Relaxed point defects in HfSc7Ga4Ag4 (P-43m)

Each is one defect in a periodic cell, named by the atoms that it adds and removes. Nearby atoms may have rearranged, and its site needn't be the most stable one. Unless it was free, the lattice is the bulk crystal's, which may come from another functional.

One Ga vacancy (Ag12Ga11Hf3Sc21, net moment 5.3 μB), relaxed in r2SCAN:
47
Lattice="6.7598 0 -6.7598 0 -6.7598 6.7598 -13.5196 -13.5196 6.7598" pbc="T T T"
Ga 5.07 -1.689 -5.068
Sc -0.008 -6.768 -3.365
Sc 3.357 -3.403 -3.403
Ag -1.73 -8.49 -1.73
Ga 5.07 -5.068 -1.689
Ag 1.721 -5.039 -1.708
Ga 1.691 -1.689 -1.689
Sc -3.406 -10.166 0.033
Sc -0.008 -10.125 -0.008
Sc -3.365 -6.768 -0.008
Sc 3.385 -6.76 0
Hf 0.012 -6.748 0.012
Sc 0 -3.374 0
Hf 0 0 0
Ag -1.673 -11.817 1.703
Ag 1.721 -8.468 1.721
Ag -5.057 -8.433 1.703
Ga -1.681 -8.441 1.684
Ga 1.703 -5.057 1.703
Ag -1.708 -5.039 1.721
Sc -6.72 -13.48 3.305
Sc -3.413 -10.173 3.346
Sc -6.769 -16.893 3.387
Sc -10.133 -13.529 3.387
Sc -3.406 -13.486 3.354
Sc -6.727 -10.166 3.354
Sc 0.009 -10.153 3.367
Sc -3.393 -6.75 3.367
Sc 0 -6.76 3.385
Ag -8.479 -15.238 5.041
Ag -1.757 -8.517 5.002
Ga -5.089 -15.201 5.078
Ga -8.441 -11.849 5.078
Ag -5.057 -11.817 5.087
Ga -1.681 -11.835 5.078
Ga -5.076 -8.441 5.078
Hf -6.789 -13.549 6.731
Sc -6.72 -16.974 6.799
Sc -10.133 -16.893 6.751
Sc -10.214 -13.48 6.799
Sc -3.393 -10.153 6.769
Ga -8.441 -15.201 8.431
Ga -5.119 -11.879 8.4
Ag -8.514 -18.556 8.483
Ag -11.797 -15.274 8.483
Sc -10.131 -16.891 10.148
Ag -11.797 -18.556 11.765
